Relaxed structures: amorphous Al0.8Nd0.2O0.91N0.39 on GaN

The learned potential PET-MAD made the insulator by melting and quenching. DFT then relaxed each cell, the stacks only partly.

A periodic stack with two interfaces, and hydrogen caps where the channel is cut (Al45Ga120H18N144Nd11O57), relaxed in r2SCAN:
395
Lattice="9.5674 5.5237 0 -9.5674 5.5237 0 0 0 47.3502" pbc="T T T"
Ga -6.391 5.506 0.043
Ga 1.618 2.749 0.107
Ga -1.682 8.271 0.071
Ga -0.025 5.493 0.171
Ga 3.177 5.535 0.3
Ga 9.564 5.523 0.284
N 3.132 7.415 0.489
N 6.321 7.373 0.497
N -4.768 4.646 0.618
N 4.764 4.57 0.634
N 7.904 4.648 0.566
N 0.014 1.836 0.693
N -1.615 4.54 0.677
N 1.603 4.591 0.734
N -3.233 7.329 0.673
N -6.384 7.357 0.701
N -0.056 7.364 0.656
N 1.571 10.087 0.683
Ga -4.768 4.609 2.546
Ga 3.189 7.405 2.545
Ga 6.364 7.37 2.489
Ga -0.005 1.857 2.635
Ga -1.616 4.59 2.592
Ga 4.8 4.585 2.599
Ga 7.944 4.607 2.587
Ga -3.204 7.344 2.587
Ga -6.369 7.363 2.61
Ga -0.003 7.372 2.597
Ga 1.607 10.117 2.625
Ga 1.59 4.597 2.668
N 0 0 3.237
N -4.784 2.762 3.237
N -1.595 2.762 3.237
N 1.595 2.762 3.237
N 4.784 2.762 3.237
N -6.378 5.524 3.237
N -3.189 5.524 3.237
N 0 5.524 3.237
N 3.189 5.524 3.237
N 6.378 5.524 3.237
N -1.595 8.286 3.237
N 1.595 8.286 3.237
Ga 0 0 5.194
Ga -4.784 2.762 5.194
Ga -1.595 2.762 5.194
Ga 1.595 2.762 5.194
Ga 4.784 2.762 5.194
Ga -6.378 5.524 5.194
Ga -3.189 5.524 5.194
Ga 0 5.524 5.194
Ga 3.189 5.524 5.194
Ga 6.378 5.524 5.194
Ga -1.595 8.286 5.194
Ga 1.595 8.286 5.194
N -3.189 1.841 5.835
N 0 1.841 5.835
N 3.189 1.841 5.835
N -7.973 4.603 5.835
N -4.784 4.603 5.835
N -1.595 4.603 5.835
N 1.595 4.603 5.835
N 4.784 4.603 5.835
N 7.973 4.603 5.835
N -3.189 7.365 5.835
N 0 7.365 5.835
N 3.189 7.365 5.835
Ga -3.189 1.841 7.792
Ga 0 1.841 7.792
Ga 3.189 1.841 7.792
Ga -7.973 4.603 7.792
Ga -4.784 4.603 7.792
Ga -1.595 4.603 7.792
Ga 1.595 4.603 7.792
Ga 4.784 4.603 7.792
Ga 7.973 4.603 7.792
Ga -3.189 7.365 7.792
Ga 0 7.365 7.792
Ga 3.189 7.365 7.792
N 0 0 8.432
N -4.784 2.762 8.432
N -1.595 2.762 8.432
N 1.595 2.762 8.432
N 4.784 2.762 8.432
N -6.378 5.524 8.432
N -3.189 5.524 8.432
N 0 5.524 8.432
N 3.189 5.524 8.432
N 6.378 5.524 8.432
N -1.595 8.286 8.432
N 1.595 8.286 8.432
Ga 0 0 10.389
Ga -4.784 2.762 10.389
Ga -1.595 2.762 10.389
Ga 1.595 2.762 10.389
Ga 4.784 2.762 10.389
Ga -6.378 5.524 10.389
Ga -3.189 5.524 10.389
Ga 0 5.524 10.389
Ga 3.189 5.524 10.389
Ga 6.378 5.524 10.389
Ga -1.595 8.286 10.389
Ga 1.595 8.286 10.389
N -3.189 1.841 11.029
N 0 1.841 11.029
N 3.189 1.841 11.029
N -7.973 4.603 11.029
N -4.784 4.603 11.029
N -1.595 4.603 11.029
N 1.595 4.603 11.029
N 4.784 4.603 11.029
N 7.973 4.603 11.029
N -3.189 7.365 11.029
N 0 7.365 11.029
N 3.189 7.365 11.029
H -3.189 1.841 12.049
H 0 1.841 12.049
H 3.189 1.841 12.049
H -7.973 4.603 12.049
H -1.595 4.603 12.049
H 4.784 4.603 12.049
H -3.189 7.365 12.049
H 0 7.365 12.049
H 3.189 7.365 12.049
H -3.189 1.841 16.009
H 0 1.841 16.009
H 3.189 1.841 16.009
H -7.973 4.603 16.009
H -1.595 4.603 16.009
H 4.784 4.603 16.009
H -3.189 7.365 16.009
H 0 7.365 16.009
H 3.189 7.365 16.009
N -3.189 1.841 17.029
N 0 1.841 17.029
N 3.189 1.841 17.029
N -7.973 4.603 17.029
N -4.784 4.603 17.029
N -1.595 4.603 17.029
N 1.595 4.603 17.029
N 4.784 4.603 17.029
N 7.973 4.603 17.029
N -3.189 7.365 17.029
N 0 7.365 17.029
N 3.189 7.365 17.029
Ga 0 0 17.669
Ga -4.784 2.762 17.669
Ga -1.595 2.762 17.669
Ga 1.595 2.762 17.669
Ga 4.784 2.762 17.669
Ga -6.378 5.524 17.669
Ga -3.189 5.524 17.669
Ga 0 5.524 17.669
Ga 3.189 5.524 17.669
Ga 6.378 5.524 17.669
Ga -1.595 8.286 17.669
Ga 1.595 8.286 17.669
N 0 0 19.626
N -4.784 2.762 19.626
N -1.595 2.762 19.626
N 1.595 2.762 19.626
N 4.784 2.762 19.626
N -6.378 5.524 19.626
N -3.189 5.524 19.626
N 0 5.524 19.626
N 3.189 5.524 19.626
N 6.378 5.524 19.626
N -1.595 8.286 19.626
N 1.595 8.286 19.626
Ga -3.189 1.841 20.266
Ga 0 1.841 20.266
Ga 3.189 1.841 20.266
Ga -7.973 4.603 20.266
Ga -4.784 4.603 20.266
Ga -1.595 4.603 20.266
Ga 1.595 4.603 20.266
Ga 4.784 4.603 20.266
Ga 7.973 4.603 20.266
Ga -3.189 7.365 20.266
Ga 0 7.365 20.266
Ga 3.189 7.365 20.266
N -3.189 1.841 22.223
N 0 1.841 22.223
N 3.189 1.841 22.223
N -7.973 4.603 22.223
N -4.784 4.603 22.223
N -1.595 4.603 22.223
N 1.595 4.603 22.223
N 4.784 4.603 22.223
N 7.973 4.603 22.223
N -3.189 7.365 22.223
N 0 7.365 22.223
N 3.189 7.365 22.223
Ga 0 0 22.863
Ga -4.784 2.762 22.863
Ga -1.595 2.762 22.863
Ga 1.595 2.762 22.863
Ga 4.784 2.762 22.863
Ga -6.378 5.524 22.863
Ga -3.189 5.524 22.863
Ga 0 5.524 22.863
Ga 3.189 5.524 22.863
Ga 6.378 5.524 22.863
Ga -1.595 8.286 22.863
Ga 1.595 8.286 22.863
N 0 0 24.82
N -4.784 2.762 24.82
N -1.595 2.762 24.82
N 1.595 2.762 24.82
N 4.784 2.762 24.82
N -6.378 5.524 24.82
N -3.189 5.524 24.82
N 0 5.524 24.82
N 3.189 5.524 24.82
N 6.378 5.524 24.82
N -1.595 8.286 24.82
N 1.595 8.286 24.82
Ga -1.584 4.597 25.435
Ga -3.194 7.378 25.44
Ga 0.004 1.843 25.467
Ga 3.188 1.856 25.477
Ga -4.782 4.588 25.45
Ga 1.602 4.601 25.477
Ga 4.787 4.611 25.483
Ga 7.973 4.616 25.46
Ga 0.013 7.365 25.475
Ga 3.2 7.367 25.491
Ga 6.368 7.36 25.481
Ga 1.591 10.122 25.461
N 0.023 1.849 27.416
N -7.948 4.599 27.404
N -4.748 4.599 27.395
N -1.56 4.602 27.37
N 1.608 4.599 27.429
N 4.799 4.621 27.417
N -3.177 7.399 27.386
N 3.225 7.381 27.436
N 6.365 7.354 27.405
N -1.555 10.14 27.391
N 3.196 1.887 27.453
N 0.046 7.362 27.472
Ga -3.157 5.536 27.883
Ga -1.614 2.743 28.02
Ga -6.332 5.544 27.976
Ga 0.018 5.508 28.048
Ga -1.56 8.311 27.972
Ga 1.587 2.775 28.098
Ga 4.794 2.816 28.084
Ga -9.534 5.533 28.059
Ga 3.22 5.527 28.116
Ga 6.397 5.504 28.139
Ga 1.657 8.293 28.082
Ga -4.749 2.779 28.176
O -2.909 5.699 29.75
O -6.357 5.465 29.786
N -1.664 2.764 29.92
O -0.062 5.259 29.948
O -4.523 8.306 29.926
O -1.68 8.392 29.864
O 1.298 2.91 30.045
N -9.443 5.539 30.007
N 6.579 5.497 30.01
N 3.024 5.561 29.987
O 1.929 8.467 29.992
N 4.85 8.214 30.113
Al -3.071 7.413 30.4
Al -1.641 4.559 30.532
Al -7.806 4.715 30.501
Al -0.132 1.863 30.572
Al 1.527 4.676 30.631
Al 3.287 7.31 30.592
Al 6.398 7.257 30.559
Al -1.478 10.081 30.582
Nd -4.811 4.965 31.511
Nd 4.749 4.432 31.794
O -3.546 6.964 31.988
O -7.151 4.913 32.096
N -2.204 4.573 32.221
O -0.627 1.917 32.279
O 1.852 4.873 32.336
O 6.23 6.79 32.328
O 3.567 6.946 32.381
N -1.446 9.929 32.38
Al 7.905 6.085 33.008
Al -2.482 6.134 33.183
Al 2.01 6.413 33.252
Al -1.502 3.271 33.355
Al 4.99 7.664 33.416
Al -0.577 8.749 33.486
O -1.212 7.162 33.589
N 1.27 8.131 33.595
Al 2.372 9.618 33.641
O 4.352 3.034 33.666
O -5.41 3.765 33.742
O -3.111 3.11 34.197
O -0.181 3.857 34.268
Nd 2.099 2.299 34.373
O -3.686 5.94 34.539
N -1.516 1.023 34.693
O -7.666 5.336 34.796
O 1.724 5.921 34.942
O 4.847 6.739 34.886
Al -4.314 7.686 35.077
O -0.409 9.316 35.243
Al -4.206 4.324 35.298
Al 0.744 7.487 35.372
Al 6.537 7.125 35.488
Al 0.432 4.791 35.564
O -5.844 7.36 35.92
Al 8.294 5.283 35.981
O -0.449 6.299 36.153
Al 1.148 10.032 36.207
N -3.106 8.282 36.34
N 1.373 3.363 36.374
O -3.566 2.96 36.544
O -5.362 4.751 36.591
O 6.721 5.711 36.756
N 1.701 8.337 36.757
O 4.179 4.864 36.949
Nd 3.942 7.253 36.981
N 0.079 0.139 37.143
Al -1.845 7.086 37.105
Al 5.835 4.246 37.272
Al -5.825 6.278 37.312
Al 0.854 1.818 37.393
Al 2.592 4.286 37.372
O -2.541 5.647 37.958
O 1.853 5.837 38.02
O -7.336 6.477 38.173
Al 0.907 7.48 38.233
N -0.863 7.853 38.529
O -0.134 2.605 38.6
Nd -2.481 3.323 38.631
O -4.848 7.028 38.642
O 2.857 3.776 39.023
N 5.928 4.07 39.235
O 5.476 7.215 39.228
Al -3.592 6.011 39.315
Al 4.346 3.002 39.533
Nd -8.981 5.365 39.692
Al -2.069 8.581 39.683
O -4.18 4.489 39.824
Al 2.471 5.691 39.766
O 1.915 7.525 39.754
Al 0.435 3.241 40.166
Al 5.614 5.722 40.234
N -1.229 3.969 40.625
O -2.914 7.11 40.636
Nd 3.809 8.628 40.719
N 3.919 5.774 40.914
O -1.153 9.477 40.884
O 1.499 4.667 40.956
N 0.711 1.71 41.1
O -7.096 5.096 41.193
N 3.88 2.587 41.317
Nd -0.504 5.867 41.533
Al -7.137 6.871 41.623
O 6.701 5.884 41.783
Al 3.273 4.346 41.866
Al -4.066 7.493 42.048
Nd -1.466 2.487 42.331
Al 7.577 4.404 42.38
O 2.951 8.234 42.803
O -3.618 3.285 42.882
O -4.094 6.144 43.246
N -3.273 8.756 43.192
N -0.448 4.307 43.403
O -7.1 6.804 43.371
O -0.575 9.968 43.523
O 3.659 4.685 43.558
O -0.886 7.06 43.64
Nd -7.564 4.476 43.741
Nd 4.634 7.056 43.683
Al -3.901 4.484 44.191
Al 5.077 4.049 44.387
Al -0.653 8.551 44.546
Al -1.089 5.581 44.554
Al -3.301 7.28 44.592
Al 3.012 1.802 44.912
Al 0.245 3.561 44.919
N -4.963 3.321 45.236
N -2.791 5.577 45.343
O 5.658 5.437 45.376
N -4.893 8.041 45.397
O -1.07 2.554 45.529
O 0.855 8.684 45.495
O 1.748 2.893 45.587
O -2.021 8.31 45.623
O 0.177 5.217 45.743
O -6.836 5.757 45.663
Ga -4.809 2.905 47.026
Ga 6.256 5.548 47.141
Ga -3.14 5.499 47.224
Ga 1.46 8.309 47.213
Ga -1.593 2.722 47.257
Ga -4.805 8.223 47.291

A periodic stack with two interfaces, and hydrogen caps where the channel is cut (Al45Ga120H18N144Nd11O57), relaxed in r2SCAN:
395
Lattice="9.5674 5.5237 0 -9.5674 5.5237 0 0 0 47.7511" pbc="T T T"
Ga 3.189 5.504 0.009
Ga -4.737 2.752 0.138
Ga 6.374 5.506 0.098
Ga 1.631 8.276 0.062
Ga -1.582 8.282 0.378
N -6.343 7.342 0.511
N 0.065 1.799 0.552
N -7.933 4.616 0.57
N -4.777 4.624 0.63
N 1.606 4.574 0.63
N 0.017 7.33 0.622
N -3.206 7.372 0.606
N -1.534 4.547 0.654
N 4.785 4.57 0.657
N 3.208 7.343 0.709
N 6.426 7.336 0.694
N -1.562 10.135 0.672
Ga 0.016 1.842 2.533
Ga -7.96 4.619 2.542
Ga -6.378 7.36 2.504
Ga -3.178 1.846 2.622
Ga -4.795 4.616 2.57
Ga -1.58 4.593 2.571
Ga 1.592 4.593 2.559
Ga 4.773 4.592 2.587
Ga 7.982 4.629 2.635
Ga 0.023 7.339 2.616
Ga -3.222 7.356 2.602
Ga 3.193 7.354 2.621
N 0 0 3.237
N -4.784 2.762 3.237
N -1.595 2.762 3.237
N 1.595 2.762 3.237
N 4.784 2.762 3.237
N -6.378 5.524 3.237
N -3.189 5.524 3.237
N 0 5.524 3.237
N 3.189 5.524 3.237
N 6.378 5.524 3.237
N -1.595 8.286 3.237
N 1.595 8.286 3.237
Ga 0 0 5.194
Ga -4.784 2.762 5.194
Ga -1.595 2.762 5.194
Ga 1.595 2.762 5.194
Ga 4.784 2.762 5.194
Ga -6.378 5.524 5.194
Ga -3.189 5.524 5.194
Ga 0 5.524 5.194
Ga 3.189 5.524 5.194
Ga 6.378 5.524 5.194
Ga -1.595 8.286 5.194
Ga 1.595 8.286 5.194
N -3.189 1.841 5.835
N 0 1.841 5.835
N 3.189 1.841 5.835
N -7.973 4.603 5.835
N -4.784 4.603 5.835
N -1.595 4.603 5.835
N 1.595 4.603 5.835
N 4.784 4.603 5.835
N 7.973 4.603 5.835
N -3.189 7.365 5.835
N 0 7.365 5.835
N 3.189 7.365 5.835
Ga -3.189 1.841 7.792
Ga 0 1.841 7.792
Ga 3.189 1.841 7.792
Ga -7.973 4.603 7.792
Ga -4.784 4.603 7.792
Ga -1.595 4.603 7.792
Ga 1.595 4.603 7.792
Ga 4.784 4.603 7.792
Ga 7.973 4.603 7.792
Ga -3.189 7.365 7.792
Ga 0 7.365 7.792
Ga 3.189 7.365 7.792
N 0 0 8.432
N -4.784 2.762 8.432
N -1.595 2.762 8.432
N 1.595 2.762 8.432
N 4.784 2.762 8.432
N -6.378 5.524 8.432
N -3.189 5.524 8.432
N 0 5.524 8.432
N 3.189 5.524 8.432
N 6.378 5.524 8.432
N -1.595 8.286 8.432
N 1.595 8.286 8.432
Ga 0 0 10.389
Ga -4.784 2.762 10.389
Ga -1.595 2.762 10.389
Ga 1.595 2.762 10.389
Ga 4.784 2.762 10.389
Ga -6.378 5.524 10.389
Ga -3.189 5.524 10.389
Ga 0 5.524 10.389
Ga 3.189 5.524 10.389
Ga 6.378 5.524 10.389
Ga -1.595 8.286 10.389
Ga 1.595 8.286 10.389
N -3.189 1.841 11.029
N 0 1.841 11.029
N 3.189 1.841 11.029
N -7.973 4.603 11.029
N -4.784 4.603 11.029
N -1.595 4.603 11.029
N 1.595 4.603 11.029
N 4.784 4.603 11.029
N 7.973 4.603 11.029
N -3.189 7.365 11.029
N 0 7.365 11.029
N 3.189 7.365 11.029
H -3.189 1.841 12.049
H 0 1.841 12.049
H 3.189 1.841 12.049
H -7.973 4.603 12.049
H -1.595 4.603 12.049
H 4.784 4.603 12.049
H -3.189 7.365 12.049
H 0 7.365 12.049
H 3.189 7.365 12.049
H -3.189 1.841 16.009
H 0 1.841 16.009
H 3.189 1.841 16.009
H -7.973 4.603 16.009
H -1.595 4.603 16.009
H 4.784 4.603 16.009
H -3.189 7.365 16.009
H 0 7.365 16.009
H 3.189 7.365 16.009
N -3.189 1.841 17.029
N 0 1.841 17.029
N 3.189 1.841 17.029
N -7.973 4.603 17.029
N -4.784 4.603 17.029
N -1.595 4.603 17.029
N 1.595 4.603 17.029
N 4.784 4.603 17.029
N 7.973 4.603 17.029
N -3.189 7.365 17.029
N 0 7.365 17.029
N 3.189 7.365 17.029
Ga 0 0 17.669
Ga -4.784 2.762 17.669
Ga -1.595 2.762 17.669
Ga 1.595 2.762 17.669
Ga 4.784 2.762 17.669
Ga -6.378 5.524 17.669
Ga -3.189 5.524 17.669
Ga 0 5.524 17.669
Ga 3.189 5.524 17.669
Ga 6.378 5.524 17.669
Ga -1.595 8.286 17.669
Ga 1.595 8.286 17.669
N 0 0 19.626
N -4.784 2.762 19.626
N -1.595 2.762 19.626
N 1.595 2.762 19.626
N 4.784 2.762 19.626
N -6.378 5.524 19.626
N -3.189 5.524 19.626
N 0 5.524 19.626
N 3.189 5.524 19.626
N 6.378 5.524 19.626
N -1.595 8.286 19.626
N 1.595 8.286 19.626
Ga -3.189 1.841 20.266
Ga 0 1.841 20.266
Ga 3.189 1.841 20.266
Ga -7.973 4.603 20.266
Ga -4.784 4.603 20.266
Ga -1.595 4.603 20.266
Ga 1.595 4.603 20.266
Ga 4.784 4.603 20.266
Ga 7.973 4.603 20.266
Ga -3.189 7.365 20.266
Ga 0 7.365 20.266
Ga 3.189 7.365 20.266
N -3.189 1.841 22.223
N 0 1.841 22.223
N 3.189 1.841 22.223
N -7.973 4.603 22.223
N -4.784 4.603 22.223
N -1.595 4.603 22.223
N 1.595 4.603 22.223
N 4.784 4.603 22.223
N 7.973 4.603 22.223
N -3.189 7.365 22.223
N 0 7.365 22.223
N 3.189 7.365 22.223
Ga 0 0 22.863
Ga -4.784 2.762 22.863
Ga -1.595 2.762 22.863
Ga 1.595 2.762 22.863
Ga 4.784 2.762 22.863
Ga -6.378 5.524 22.863
Ga -3.189 5.524 22.863
Ga 0 5.524 22.863
Ga 3.189 5.524 22.863
Ga 6.378 5.524 22.863
Ga -1.595 8.286 22.863
Ga 1.595 8.286 22.863
N 0 0 24.82
N -4.784 2.762 24.82
N -1.595 2.762 24.82
N 1.595 2.762 24.82
N 4.784 2.762 24.82
N -6.378 5.524 24.82
N -3.189 5.524 24.82
N 0 5.524 24.82
N 3.189 5.524 24.82
N 6.378 5.524 24.82
N -1.595 8.286 24.82
N 1.595 8.286 24.82
Ga -0.002 1.842 25.444
Ga -1.59 4.6 25.43
Ga 3.203 1.849 25.484
Ga -7.968 4.612 25.467
Ga -4.788 4.599 25.463
Ga 1.602 4.615 25.451
Ga 4.794 4.597 25.507
Ga 7.969 4.61 25.482
Ga -3.198 7.392 25.526
Ga -0.007 7.381 25.452
Ga 3.199 7.37 25.471
Ga 6.373 7.363 25.478
N -3.194 1.872 27.434
N 0.012 1.877 27.381
N 3.199 1.895 27.447
N -7.936 4.638 27.433
N -4.77 4.631 27.409
N -1.555 4.63 27.366
N 1.625 4.67 27.413
N 7.982 4.66 27.414
N 0.004 7.431 27.401
N 3.22 7.415 27.444
N 4.816 4.619 27.467
N -3.214 7.437 27.542
Ga -1.587 2.781 28.035
Ga 1.589 2.816 27.96
Ga -3.155 5.556 27.951
Ga 0.018 5.593 27.951
Ga 1.606 8.319 27.978
Ga 0.018 0.036 28.055
Ga -4.751 2.811 28.131
Ga -6.338 5.588 28.104
Ga 3.241 5.57 28.097
Ga 6.408 5.559 28.137
Ga -1.584 8.375 28.202
Ga 4.72 2.828 28.308
O -3.067 5.127 29.772
O -0.248 5.786 29.827
O 1.393 2.984 29.86
N 0.156 0.146 29.968
N -1.525 2.793 29.965
N -6.227 5.512 30.019
N 3.318 5.621 30.007
O 1.683 8.279 30.006
N -1.284 8.584 30.034
N 6.51 5.625 30.098
N -4.743 2.802 30.151
N 4.293 3.058 30.278
Al -1.501 4.617 30.443
Al 0.069 1.938 30.518
Al -7.871 4.725 30.589
Al -4.615 4.661 30.58
Al -0.061 7.426 30.642
Al 3.245 7.362 30.64
Al -3.102 1.932 30.715
Al 2.596 4.014 30.694
Al 8.148 4.76 30.678
Al 4.982 4.8 30.825
Al -5.576 6.962 31.242
O -4.332 5.841 31.876
O -1.137 4.677 32.142
O 1.92 4.501 32.283
N 0.202 2.01 32.362
N -7.902 4.618 32.373
O 8.202 5.074 32.448
O -0.077 7.214 32.365
O 2.958 7.358 32.386
O -2.868 2.013 32.458
O 4.575 5.091 32.482
O -6.49 7.198 32.713
Al 0.336 3.791 32.882
Al -1.389 1.244 33.018
Al -7.997 6.36 33.014
Al 3.103 5.705 33.179
Al 2.787 8.978 33.243
Al -0.844 5.968 33.376
O -5.166 3.844 33.777
Nd -0.418 9.007 33.953
Nd -4.231 5.909 34.251
N 0.097 4.769 34.401
O -1.903 6.931 34.386
O 1.766 8.662 34.606
O 1.109 0.682 34.735
O -1.451 1.579 34.733
Nd -3.624 2.481 34.873
N 2.83 5.938 35.075
Al 1.529 4.637 35.443
O -2.961 4.483 35.506
O -1.296 10.099 35.769
Al -0.466 0.693 35.906
Al 2.069 7.562 35.872
Al 2.19 1.294 36.008
O 2.277 3.069 36.038
O -5.685 6.359 36.066
O 5.639 5.907 36.183
Al 3.974 6.041 36.642
Nd -1.189 5.634 36.676
O 0.518 7.637 36.678
Al 6.981 5.055 36.932
O 3.548 7.82 36.905
O 0.894 4.86 37.078
O 0.9 0.91 37.17
O 8.029 6.345 37.492
Al 2.137 3.776 37.711
Al -5.179 6.22 37.791
N 3.472 5.081 38.093
O -3.357 5.901 38.059
O 6.464 3.968 38.249
Al 0.33 8.225 38.335
O -6.246 4.988 38.359
Al -0.189 0.444 38.543
Al 3.546 8.8 38.588
O -1.316 3.952 38.743
O -1.226 7.422 38.715
N -5.088 7.803 38.687
Al 4.811 4.101 38.927
Al -3.04 7.617 38.91
O -4.212 3.138 39.047
Al -2.947 4.458 39.108
O 1.972 7.933 39.092
O 0.058 9.835 39.078
N 1.719 3.361 39.436
Al -0.093 3.158 39.831
Al 2.545 5.069 39.797
O -0.063 1.373 39.991
Al 3.342 2.559 40.209
N 4.015 4.254 40.636
O -6.119 3.585 40.671
O 1.373 6.026 40.724
O -3.12 7.693 40.7
Al -4.408 3.384 40.88
N -3.318 4.914 40.875
Al 2.288 7.699 40.942
Nd -7.743 5.408 40.955
O -0.508 3.887 41.439
Nd -1.011 8.397 41.368
Al -4.168 6.488 41.536
N -5.995 6.808 41.457
O 3.627 6.699 41.602
O 1.202 8.767 41.863
Al -2.196 3.985 42.09
Al 0.588 5.199 42.156
Al 3.677 4.954 42.319
N -3.527 2.689 42.372
O -0.556 6.527 42.575
Al 4.718 7.127 42.941
N 2.025 4.537 43.188
O -8.134 5.913 43.174
O -4.032 6.502 43.334
N 5.071 5.399 43.513
O -1.225 9.302 43.508
O -1.943 4.506 43.72
O 3.49 8.096 43.86
Nd 3.057 1.788 44.032
Nd 1.115 9.486 44.224
Nd 7.717 5.992 44.437
Nd -2.012 6.952 44.353
Nd -4.406 4.371 44.528
Al 1.708 4.663 45.057
Al 4.813 4.768 45.218
Al -1.417 4.28 45.385
Al 3.288 7.377 45.459
O -6.269 5.501 45.622
O 1.83 2.973 45.737
O 4.83 3.034 45.708
N 0.068 5.304 45.7
O -1.59 2.582 45.85
N 3.223 5.569 45.843
O -0.192 10.728 45.815
N -2.855 5.382 45.924
O 6.305 5.364 46.02
O 1.791 8.138 45.995
O 4.742 8.159 46.082
Ga -6.333 5.506 47.525
Ga 1.638 2.767 47.585
Ga 4.785 2.781 47.578
Ga 0.037 5.471 47.597
Ga 0.03 11.009 47.621
Ga -1.564 2.691 47.735
Ga -3.132 5.482 47.73
